Relaxed structures from a DFT study of these cases:
- a Ga vacancy near the interface of amorphous Al2O3 on amorphous InGaZnO4
- a Ga vacancy with added H near the interface of amorphous Al2O3 on amorphous InGaZnO4

They can include metastable forms and reference structures, such as a clean host or a free molecule. Learned potentials proposed many of the starting structures, and made any amorphous part.

A periodic cell (Al52Ga19In20O158Zn20, net moment 1 μB), relaxed in r2SCAN:
269
Lattice="11 0 0 0 11 0 0 0 25.6374" pbc="T T T"
O 7.587 9.482 0.215
Ga 8.297 3.754 0.323
O 0.287 9.918 0.253
In 2.571 3.945 0.483
Zn 6.952 0.25 0.681
Zn 3.557 0.527 0.662
O 5.707 7.192 0.671
Ga 5.694 5.3 1.085
O 8.955 5.334 1.109
In 3.567 7.5 1.091
O 1.383 7.714 1.138
In 9.415 9.085 1.067
O 5.868 3.217 1.185
In 10.935 6.146 1.169
O 3.839 5.376 1.305
O 3.082 2.199 1.612
O 9.072 2.665 1.623
O 3.341 9.792 1.563
O 0.399 0.973 1.75
Zn 10.977 2.895 1.653
Zn 1.466 9.628 1.871
O 0.91 4.485 2.185
O 5.814 0.276 2.332
O 8.789 10.591 2.474
Ga 5.796 2.101 2.583
O 9.638 7.539 2.554
O 6.371 5.547 2.877
Zn 8.43 5.81 2.979
Ga 10.364 0.291 3.097
O 4.243 7.685 3.113
Ga 2.824 2.015 3.405
Zn 8.817 2.86 3.522
O 0.398 9.724 3.525
In 4.268 9.867 3.459
O 1.044 6.734 3.75
O 7.14 2.042 3.864
O 4.572 2.659 3.884
Zn 4.962 4.668 3.985
Ga 1.327 4.882 3.972
Ga 10.712 7.988 4.009
O 2.876 0.33 4.068
In 7.357 10.885 4.156
O 1.625 2.999 4.34
O 9.299 4.533 4.279
In 5.985 7.295 4.314
Zn 2.85 7.141 4.355
O 6.008 9.354 4.425
O 10.075 1.448 4.498
O 3.184 5.191 4.571
O 7.873 6.872 5.037
Zn 1.614 10.252 5.075
O 2.962 8.873 5.198
Ga 5.678 2.374 5.512
O 6.142 4.186 5.523
O 8.728 10.021 5.497
Zn 0.069 2.918 5.62
O 10.584 8.079 5.809
O 0.798 4.863 5.883
O 6.444 0.784 5.957
In 8.2 4.952 5.984
O 5.023 6.869 6.171
In 2.742 3.978 6.345
In 9.721 0.51 6.504
O 4.121 2.302 6.614
In 8.589 8.213 6.646
Zn 0.206 6.473 6.73
O 0.733 10.695 6.73
O 9.646 2.611 7.02
In 3.823 8.318 7.014
O 1.419 2.453 7.122
Zn 2.729 0.949 7.353
Zn 5.597 5.466 7.435
O 9.331 6.251 7.409
O 1.683 7.606 7.635
O 3.994 10.385 7.653
O 7.328 4.399 7.824
In 6.209 10.785 7.755
O 3.929 4.576 7.944
O 6.945 8.775 7.878
Ga 0.76 9.234 7.887
O 8.348 0.384 8.136
In 8.023 2.521 8.536
Ga 4.467 2.857 8.521
O 10.043 9.012 8.6
O 6.021 1.828 8.674
In 0.162 3.013 8.73
Zn 8.456 5.479 9.051
O 4.048 8.077 9.131
O 3.2 1.618 9.267
O 1.809 9.821 9.314
O 5.957 6.11 9.35
Zn 2.28 7.204 9.513
O 10.864 1.129 9.577
Ga 3.721 9.883 9.607
O 9.379 3.773 9.656
In 6.279 8.119 9.802
O 1.575 3.939 9.914
O 5.609 10.28 9.898
In 9.295 10.886 9.956
Zn 1.595 0.535 10.126
Ga 10.002 7.895 10.118
O 0.49 6.888 10.342
O 8.373 7.026 10.259
O 4.662 3.55 10.361
Ga 4.767 5.402 10.53
Zn 6.035 1.228 10.565
O 8.013 1.456 10.609
Ga 2.911 2.951 10.828
O 3.1 6.13 10.904
O 9.735 9.357 11.293
In 1.11 5.243 11.537
O 3.304 9.845 11.484
O 2.094 1.53 11.659
In 9.19 2.786 11.714
Zn 7.774 6.3 12.021
O 6.003 8.358 11.95
O 5.684 5.911 12.179
O 5.222 1.114 12.255
O 10.897 3.708 12.312
O 2.947 4.226 12.343
Zn 5.062 10.149 12.339
O 8.135 4.492 12.384
O 10.151 1.047 12.799
Ga 2.24 9.229 12.851
Ga 0.967 1.302 13.036
Ga 9.795 8.966 13.102
O 0.591 8.303 13.238
O 8.374 7.724 13.309
Zn 4.389 4.917 13.401
Ga 5.941 1.982 13.648
O 0.786 5.608 13.626
O 3.438 8.06 13.616
Ga 6.661 8.351 13.727
O 7.801 2.173 13.779
O 1.673 10.731 13.814
O 5.866 3.8 13.94
Al 7.755 4.038 14.043
O 6.29 10.13 14.046
Al 0.101 4.037 14.093
O 1.063 2.554 14.321
Al 0.766 7.062 14.534
O 9.582 9.931 14.632
In 9.325 1.054 14.793
O 9.46 3.864 14.838
O 7.477 5.572 15.014
O 4.157 5.77 15.209
O 5.807 7.614 15.28
O 5.347 1.437 15.361
Al 3.738 7.609 15.371
O 3.382 9.376 15.376
O 10.312 7.248 15.5
Al 2.011 10.468 15.552
Al 6.212 10.902 15.635
O 2.057 6.863 15.677
O 3.119 3.454 15.803
Al 5.85 5.751 15.82
Al 8.754 6.473 15.926
O 0.708 4.308 16.042
Al 2.472 5.109 16.036
Al 1.456 2.555 16.072
Al 9.929 8.954 16.097
O 7.846 0.327 16.207
O 2.27 1.007 16.284
O 0.593 9.65 16.322
O 10.563 1.908 16.443
Al 4.638 2.776 16.377
O 8.298 8.186 16.376
Al 9.824 3.596 16.656
O 5.764 4.138 16.719
O 5.648 9.747 16.833
Al 6.63 8.217 16.956
O 8.086 2.853 17.223
O 8.97 5.189 17.16
O 4.017 7.656 17.319
O 6.654 6.381 17.4
Al 7.298 4.396 17.592
Al 7.913 1.186 17.754
O 2.546 5.252 17.813
Al 4.264 9.32 17.832
O 2.818 10.209 17.761
O 4.333 1.971 17.908
O 1.577 2.609 18.032
Al 1.074 9.613 18.049
Al 2.683 1.078 18.131
Al 2.779 6.895 18.354
O 10.35 3.538 18.475
O 10.224 9.116 18.468
O 6.517 0.566 18.645
Al 10.915 1.811 18.617
Al 1.193 4.333 18.621
O 1.42 7.975 18.553
O 9.351 0.832 18.721
O 6.828 8.511 18.732
O 0.901 0.228 18.8
O 0.155 5.772 18.867
Al 9.494 5.07 19.206
Al 7.25 6.792 19.165
O 7.511 4.763 19.321
O 8.99 6.855 19.348
Al 10.736 7.463 19.254
Al 5.153 1.544 19.459
O 4.606 9.353 19.632
Al 9.509 10.31 19.611
Al 6.422 9.988 19.786
O 3.374 0.933 19.881
O 3.491 6.747 19.96
O 1.902 4.263 20.333
O 0.474 1.934 20.421
O 5.985 6.405 20.362
O 6.021 2.825 20.451
O 8.033 10.205 20.504
Al 1.004 0.215 20.693
Al 6.185 4.64 20.79
Al 4.881 7.782 20.755
O 2.112 9.783 20.838
O 5.598 0.373 20.871
O 9.808 4.721 20.933
Al 3.798 10.508 20.929
O 0.154 7.5 20.983
O 10.484 10.359 21.042
Al 2.975 5.486 21.071
Al 1.313 3.015 21.467
O 6.237 8.797 21.467
O 4.404 4.582 21.638
Al 6.623 1.675 21.818
Al 0.08 5.808 21.808
Al 1.701 8.195 21.772
O 3.638 8.246 22.017
Al 7.624 9.639 22.131
O 8.293 2.352 22.247
O 1.846 6.288 22.165
O 7.219 4.866 22.303
Al 8.906 4.208 22.386
O 1.014 0.49 22.507
O 2.708 2.47 22.491
O 0.446 3.978 22.639
O 3.89 10.95 22.749
Al 10.633 10.254 22.848
Al 4.162 3.377 22.916
O 7.008 0.115 23.008
O 9.089 9.089 22.979
O 5.634 2.413 23.125
O 9.803 5.963 23.076
Al 2.482 0.863 23.294
O 0.793 8.878 23.273
O 5.045 6.441 23.613
Al 4.156 7.905 23.648
Al 6.599 5.76 23.715
Al 5.368 10.83 23.739
Al 9.288 7.477 23.763
Al 8.722 1.732 23.872
O 10.021 0.54 24.175
O 9.324 3.557 24.21
O 7.594 7.17 24.201
Al 0.11 3.937 24.335
O 5.367 9.127 24.257
O 4.071 3.477 24.683
O 2.832 8.035 24.771
O 2.15 0.538 24.952
Al 5.726 2.649 25.024
Al 1.053 8.404 25.018
O 6.697 4.606 25.102
O 5.208 0.815 25.222
O 7.518 1.956 25.18
O 0.994 5.157 25.217
O 10.274 7.674 25.229
Al 6.563 8.222 25.21
O 0.589 2.582 25.357
Al 0.451 0.746 25.511

A periodic cell (Al52Ga19In20O158Zn20, charge +2, net moment 1 μB), relaxed in r2SCAN:
269
Lattice="11 0 0 0 11 0 0 0 25.6374" pbc="T T T"
O 7.593 9.472 0.213
O 0.279 9.896 0.245
Ga 8.296 3.718 0.318
In 2.574 3.924 0.507
Zn 6.951 0.235 0.691
Zn 3.552 0.501 0.661
O 5.705 7.169 0.676
Ga 5.693 5.279 1.099
O 8.976 5.291 1.095
In 3.567 7.479 1.097
O 1.383 7.695 1.135
In 9.414 9.061 1.077
O 5.851 3.194 1.191
In 10.951 6.112 1.167
O 3.839 5.357 1.33
O 3.085 2.163 1.625
O 9.072 2.622 1.611
Zn 10.975 2.861 1.637
O 3.353 9.766 1.572
O 0.408 0.942 1.747
Zn 1.475 9.621 1.854
O 0.936 4.431 2.173
O 5.827 0.254 2.346
O 9.645 7.5 2.543
O 8.796 10.572 2.478
Ga 5.798 2.079 2.592
O 6.388 5.514 2.887
Zn 8.441 5.777 2.962
Ga 10.374 0.266 3.101
O 4.279 7.652 3.115
Ga 2.831 1.966 3.416
Zn 8.831 2.827 3.51
O 0.404 9.689 3.505
In 4.284 9.831 3.475
O 1.063 6.675 3.707
O 7.146 2.04 3.869
O 4.577 2.629 3.909
Zn 4.976 4.64 3.974
Ga 1.337 4.835 3.968
Ga 10.744 7.939 3.978
O 2.897 0.295 4.114
In 7.374 10.869 4.154
O 9.353 4.498 4.252
Zn 2.869 7.085 4.317
In 6.006 7.27 4.342
O 1.647 2.964 4.365
O 6.034 9.329 4.439
O 10.103 1.425 4.506
O 3.204 5.144 4.593
O 7.908 6.828 5.032
Zn 1.608 10.158 5.046
O 2.957 8.799 5.174
Ga 5.683 2.353 5.521
O 8.777 10.018 5.486
Zn 0.092 2.898 5.626
O 6.14 4.168 5.559
O 10.656 8.06 5.779
O 0.826 4.844 5.895
O 6.474 0.783 5.953
In 8.32 4.931 5.979
O 5.022 6.805 6.191
In 2.752 3.933 6.343
In 9.766 0.493 6.513
In 8.667 8.189 6.591
O 4.117 2.274 6.659
Zn 0.296 6.477 6.755
O 0.834 10.685 6.754
O 9.681 2.602 7.028
In 3.788 8.246 7.013
Zn 2.69 0.805 7.232
O 1.469 2.437 7.166
Zn 5.68 5.307 7.281
O 9.412 6.242 7.409
O 4.059 10.283 7.535
O 1.715 7.599 7.688
In 6.246 10.742 7.708
O 7.423 4.4 7.802
O 6.988 8.727 7.755
Ga 0.806 9.224 7.911
O 3.953 4.489 8.037
O 8.358 0.383 8.115
In 8.02 2.512 8.525
Ga 4.355 2.574 8.596
O 10.064 9.028 8.558
O 6.027 1.808 8.712
In 0.17 2.98 8.73
Zn 8.548 5.467 9.047
O 3.265 1.101 9.202
O 4.076 8.156 9.159
O 5.886 5.965 9.336
O 1.84 9.656 9.447
O 10.911 1.055 9.473
In 6.239 7.988 9.543
Ga 3.818 10.083 9.598
O 9.407 3.76 9.681
Ga 4.299 5.215 9.79
Zn 2.259 7.592 9.775
O 5.727 10.265 9.829
O 1.552 3.934 9.949
In 9.299 10.905 9.936
Ga 10.003 7.97 10.101
Zn 1.577 0.453 10.15
O 8.383 7.065 10.21
O 4.4 3.426 10.36
O 0.476 6.953 10.403
Zn 6.09 1.122 10.601
O 8.027 1.468 10.575
O 3.151 6.177 10.868
Ga 2.762 3.059 11.132
O 9.851 9.434 11.274
In 0.848 5.237 11.512
O 3.461 9.839 11.625
O 2.042 1.502 11.651
In 9.11 2.793 11.738
O 5.994 8.428 11.697
Zn 8.191 6.492 12.099
O 5.257 1.256 12.296
O 10.87 3.613 12.352
O 8.242 4.666 12.36
O 2.629 4.267 12.534
O 6.241 7.431 12.54
Zn 5.038 10.324 12.613
O 10.068 0.997 12.777
Zn 3.465 5.87 12.895
Ga 0.878 1.313 13.019
Ga 2.44 9.197 13.114
Ga 10 9.249 13.126
O 8.587 7.962 13.284
O 3.456 7.628 13.383
O 0.644 8.376 13.407
Ga 5.896 2.28 13.634
O 7.775 2.313 13.631
O 0.453 5.707 13.631
O 1.578 10.783 13.77
O 5.966 4.116 13.948
Al 7.859 4.168 14.005
Al 0.073 4.044 14.141
O 6.313 10.08 14.094
O 0.978 2.52 14.349
Ga 7.069 8.394 14.27
Al 0.575 7.101 14.671
O 9.562 10.07 14.707
In 9.277 1.188 14.794
O 9.437 3.758 14.874
O 3.98 5.727 15.026
O 7.573 5.693 14.976
O 3.235 9.362 15.037
Al 5.73 5.439 15.218
Al 3.699 7.607 15.233
O 5.349 1.559 15.3
O 5.701 7.481 15.301
Al 1.979 10.502 15.486
Al 6.171 10.988 15.634
O 1.987 6.888 15.674
O 3.077 3.449 15.842
O 10.184 7.338 15.77
O 0.692 4.324 16.009
Al 2.456 5.121 15.989
Al 1.445 2.556 16.078
O 8.012 8.379 16.115
O 7.788 0.455 16.187
Al 8.578 6.568 16.183
Al 9.859 9.086 16.192
O 2.279 1.014 16.271
O 0.586 9.7 16.294
Al 4.613 2.837 16.384
O 10.543 1.921 16.518
O 5.722 4.253 16.639
Al 9.792 3.601 16.701
O 5.554 9.782 16.77
Al 6.391 8.131 16.957
O 9.03 5.186 17.22
O 8.023 2.931 17.263
O 4.018 7.721 17.285
O 6.959 6.436 17.428
Al 7.243 4.52 17.568
Al 7.869 1.256 17.764
O 2.497 5.28 17.784
O 2.797 10.244 17.765
O 4.354 2.007 17.895
Al 4.237 9.376 17.852
O 1.574 2.596 18.034
Al 1.085 9.649 17.983
Al 2.707 1.11 18.098
Al 2.759 6.931 18.279
O 10.1 9.118 18.31
O 10.371 3.55 18.502
O 1.369 8.003 18.515
O 6.489 0.574 18.639
Al 10.896 1.803 18.591
Al 1.192 4.32 18.618
O 9.303 0.864 18.724
O 6.758 8.534 18.705
O 0.82 0.191 18.812
O 0.165 5.766 19.001
Al 10.717 7.471 19.145
Al 9.461 5.041 19.229
Al 7.271 6.848 19.203
O 7.497 4.789 19.339
O 9.015 6.887 19.405
Al 5.149 1.58 19.451
O 4.582 9.39 19.643
Al 9.49 10.323 19.561
Al 6.407 10.012 19.774
O 3.369 0.973 19.853
O 3.48 6.777 19.891
O 1.926 4.219 20.302
O 0.455 1.914 20.422
O 5.968 6.428 20.355
O 5.997 2.85 20.453
O 8.029 10.189 20.484
Al 0.978 0.195 20.678
Al 4.859 7.803 20.736
Al 6.169 4.661 20.78
O 2.146 9.81 20.846
O 5.585 0.4 20.867
Al 3.814 10.58 20.912
O 9.749 4.652 20.96
Al 2.973 5.485 20.962
O 0.166 7.551 20.954
O 10.495 10.245 20.995
Al 1.339 2.983 21.447
O 6.211 8.815 21.456
O 4.358 4.605 21.632
Al 6.585 1.682 21.82
Al 0.01 5.678 21.825
Al 1.76 8.289 21.805
O 1.726 6.35 21.957
O 3.621 8.167 22.035
Al 7.611 9.633 22.119
O 8.256 2.319 22.234
O 7.174 4.857 22.309
Al 8.811 4.13 22.387
O 0.984 0.465 22.492
O 2.712 2.432 22.481
O 0.53 4.013 22.625
O 3.885 10.925 22.743
Al 10.609 10.231 22.842
Al 4.141 3.384 22.919
O 6.997 0.105 23.006
O 9.079 9.063 22.955
O 5.614 2.422 23.126
O 9.789 5.973 23.064
Al 2.463 0.831 23.288
O 0.791 8.868 23.263
O 5.02 6.395 23.643
Al 6.582 5.742 23.741
Al 4.165 7.874 23.67
Al 5.36 10.807 23.747
Al 9.266 7.465 23.779
Al 8.691 1.682 23.86
O 9.997 0.5 24.154
O 9.327 3.526 24.156
O 7.577 7.156 24.208
Al 0.113 3.904 24.319
O 5.364 9.103 24.262
O 4.051 3.468 24.687
O 2.815 8.002 24.758
O 2.142 0.502 24.945
Al 5.707 2.636 25.03
Al 1.042 8.383 25.024
O 6.699 4.581 25.113
O 5.203 0.798 25.222
O 7.51 1.945 25.174
O 0.996 5.126 25.204
O 10.271 7.657 25.225
Al 6.562 8.211 25.23
O 0.569 2.543 25.333
Al 0.444 0.716 25.507

A periodic cell (Al52Ga19In20O158Zn20, charge +1, net moment 2 μB), relaxed in r2SCAN:
269
Lattice="11 0 0 0 11 0 0 0 25.6374" pbc="T T T"
O 7.582 9.469 0.219
O 0.281 9.899 0.245
Ga 8.302 3.733 0.313
In 2.579 3.925 0.494
Zn 3.552 0.506 0.649
Zn 6.943 0.239 0.664
O 5.71 7.178 0.676
Ga 5.698 5.288 1.087
O 8.971 5.303 1.111
In 3.573 7.484 1.084
O 1.386 7.696 1.132
In 9.412 9.064 1.061
O 5.858 3.199 1.19
In 10.949 6.119 1.158
O 3.843 5.359 1.328
O 3.094 2.168 1.627
O 9.073 2.632 1.613
Zn 10.977 2.868 1.632
O 3.354 9.78 1.579
O 0.413 0.949 1.747
Zn 1.474 9.617 1.843
O 0.929 4.441 2.183
O 5.84 0.257 2.349
O 9.647 7.513 2.547
O 8.807 10.567 2.485
Ga 5.806 2.083 2.587
O 6.386 5.521 2.888
Zn 8.443 5.787 2.968
Ga 10.382 0.27 3.097
O 4.279 7.659 3.109
Ga 2.836 1.97 3.414
Zn 8.835 2.833 3.507
O 0.416 9.697 3.509
In 4.289 9.838 3.471
O 1.065 6.684 3.721
O 7.149 2.047 3.873
O 4.583 2.634 3.908
Zn 4.976 4.642 3.965
Ga 1.339 4.842 3.969
Ga 10.747 7.95 3.977
O 2.912 0.307 4.131
In 7.378 10.871 4.146
O 9.351 4.501 4.263
Zn 2.872 7.092 4.311
In 6.003 7.272 4.338
O 1.657 2.968 4.371
O 6.036 9.332 4.442
O 10.109 1.427 4.508
O 3.207 5.15 4.595
O 7.904 6.831 5.034
Zn 1.618 10.165 5.047
O 2.963 8.803 5.176
Ga 5.687 2.356 5.519
O 8.774 10.021 5.49
Zn 0.092 2.902 5.625
O 6.137 4.173 5.563
O 10.652 8.063 5.78
O 0.828 4.844 5.898
O 6.478 0.787 5.954
In 8.311 4.934 5.982
O 5.027 6.808 6.194
In 2.755 3.932 6.34
In 9.768 0.495 6.513
In 8.665 8.191 6.592
O 4.122 2.278 6.663
Zn 0.295 6.479 6.751
O 0.834 10.684 6.755
O 9.683 2.602 7.03
In 3.79 8.248 7.016
Zn 2.697 0.806 7.229
O 1.471 2.436 7.166
Zn 5.674 5.308 7.29
O 9.411 6.242 7.409
O 4.063 10.288 7.53
O 1.715 7.598 7.686
In 6.245 10.744 7.708
O 7.422 4.401 7.809
O 6.99 8.728 7.76
Ga 0.805 9.222 7.912
O 3.946 4.488 8.045
O 8.358 0.383 8.116
In 8.021 2.511 8.529
Ga 4.351 2.576 8.607
O 10.063 9.026 8.56
O 6.025 1.813 8.721
In 0.173 2.978 8.733
Zn 8.556 5.463 9.051
O 3.265 1.098 9.202
O 4.08 8.161 9.157
O 5.874 5.963 9.338
O 1.841 9.655 9.446
O 10.912 1.049 9.464
In 6.236 7.984 9.546
Ga 3.819 10.081 9.6
O 9.409 3.754 9.681
Ga 4.286 5.216 9.802
Zn 2.259 7.591 9.782
O 5.728 10.268 9.828
In 9.301 10.899 9.935
O 1.551 3.931 9.956
Zn 1.578 0.453 10.15
Ga 10 7.967 10.106
O 8.381 7.06 10.213
O 4.388 3.427 10.371
O 0.47 6.943 10.394
Zn 6.09 1.118 10.609
O 8.029 1.461 10.576
O 3.146 6.179 10.883
Ga 2.753 3.062 11.157
O 9.852 9.431 11.275
In 0.841 5.234 11.518
O 3.459 9.837 11.627
O 2.037 1.494 11.655
In 9.111 2.777 11.75
O 5.998 8.425 11.696
Zn 8.194 6.487 12.111
O 5.258 1.249 12.303
O 10.869 3.6 12.351
O 8.241 4.657 12.351
O 6.242 7.426 12.537
O 2.608 4.259 12.561
Zn 5.034 10.315 12.625
O 10.073 0.969 12.781
Zn 3.453 5.863 12.901
Ga 0.883 1.294 13.032
Ga 2.436 9.195 13.121
Ga 9.998 9.256 13.135
O 8.582 7.971 13.275
O 3.462 7.627 13.377
O 0.642 8.375 13.401
Ga 5.898 2.269 13.646
O 7.778 2.3 13.627
O 0.41 5.712 13.615
O 1.593 10.777 13.791
O 5.973 4.105 13.942
Al 7.861 4.164 14.001
Al 0.074 4.04 14.145
O 6.312 10.074 14.097
O 0.978 2.513 14.346
Ga 7.074 8.389 14.284
Al 0.559 7.096 14.668
O 9.562 10.058 14.725
In 9.277 1.174 14.806
O 9.432 3.748 14.867
O 3.981 5.715 14.998
O 7.57 5.702 14.952
O 3.248 9.351 15.031
Al 5.733 5.431 15.213
Al 3.7 7.596 15.234
O 5.345 1.548 15.307
O 5.691 7.473 15.295
Al 1.998 10.491 15.518
O 1.987 6.876 15.642
Al 6.165 10.976 15.643
O 3.08 3.444 15.835
O 10.171 7.333 15.764
O 0.702 4.328 15.98
Al 2.455 5.116 15.988
Al 1.444 2.559 16.078
O 7.998 8.37 16.116
O 7.783 0.439 16.19
Al 8.567 6.562 16.189
Al 9.867 9.077 16.222
O 2.279 1.02 16.273
O 0.596 9.683 16.295
Al 4.602 2.822 16.399
O 10.539 1.915 16.5
O 5.716 4.24 16.627
Al 9.767 3.578 16.704
O 5.538 9.767 16.764
Al 6.373 8.115 16.959
O 9 5.158 17.192
O 8.002 2.909 17.253
O 4.012 7.701 17.289
O 6.938 6.42 17.413
Al 7.231 4.503 17.57
O 2.793 10.232 17.728
Al 7.86 1.238 17.771
O 2.521 5.273 17.776
O 4.34 2.001 17.913
Al 4.227 9.358 17.856
O 1.567 2.61 18.028
Al 1.076 9.639 17.995
Al 2.683 1.099 18.113
Al 2.758 6.914 18.313
O 10.114 9.136 18.305
O 10.348 3.535 18.491
O 1.385 8.005 18.524
O 6.474 0.556 18.633
Al 10.895 1.808 18.607
Al 1.195 4.336 18.619
O 9.304 0.858 18.717
O 6.735 8.52 18.699
O 0.848 0.209 18.795
O 0.154 5.769 18.869
Al 9.477 5.064 19.189
Al 7.266 6.835 19.192
Al 10.738 7.459 19.216
O 7.49 4.78 19.33
O 9.003 6.888 19.332
Al 5.139 1.557 19.469
O 4.567 9.374 19.64
Al 9.484 10.32 19.564
Al 6.391 9.997 19.779
O 3.361 0.941 19.861
O 3.468 6.758 19.927
O 1.907 4.252 20.318
O 0.466 1.923 20.412
O 5.971 6.42 20.354
O 6.013 2.831 20.452
O 8.018 10.176 20.468
Al 0.979 0.202 20.68
Al 4.856 7.788 20.741
Al 6.188 4.65 20.783
O 2.106 9.787 20.836
O 5.583 0.385 20.872
O 9.788 4.736 20.92
O 0.149 7.516 20.948
Al 3.78 10.529 20.926
Al 2.967 5.49 21.049
O 10.466 10.325 21.001
Al 1.305 3.01 21.453
O 6.214 8.806 21.451
O 4.392 4.59 21.634
Al 6.614 1.684 21.819
Al 0.06 5.817 21.782
Al 1.694 8.193 21.758
O 3.622 8.218 22.014
O 1.822 6.284 22.136
Al 7.613 9.635 22.109
O 8.287 2.351 22.242
O 7.214 4.866 22.303
Al 8.905 4.207 22.38
O 0.989 0.471 22.495
O 2.694 2.463 22.488
O 0.423 3.966 22.62
O 3.876 10.944 22.744
Al 10.615 10.232 22.826
Al 4.149 3.378 22.913
O 7.002 0.11 22.994
O 9.074 9.079 22.962
O 5.622 2.414 23.125
O 9.799 5.963 23.062
Al 2.46 0.852 23.284
O 0.778 8.861 23.26
O 5.039 6.428 23.633
Al 4.15 7.893 23.644
Al 6.594 5.748 23.72
Al 5.36 10.821 23.728
Al 9.28 7.47 23.758
Al 8.718 1.722 23.863
O 10.009 0.521 24.167
O 9.323 3.549 24.209
O 7.59 7.159 24.203
O 5.363 9.117 24.25
Al 0.114 3.916 24.323
O 4.062 3.467 24.685
O 2.828 8.03 24.769
O 2.143 0.515 24.944
Al 5.719 2.639 25.022
Al 1.046 8.387 25.005
O 6.696 4.594 25.11
O 5.206 0.801 25.219
O 7.513 1.947 25.173
O 1.003 5.13 25.214
O 10.271 7.656 25.224
Al 6.557 8.211 25.207
O 0.585 2.558 25.345
Al 0.442 0.724 25.497
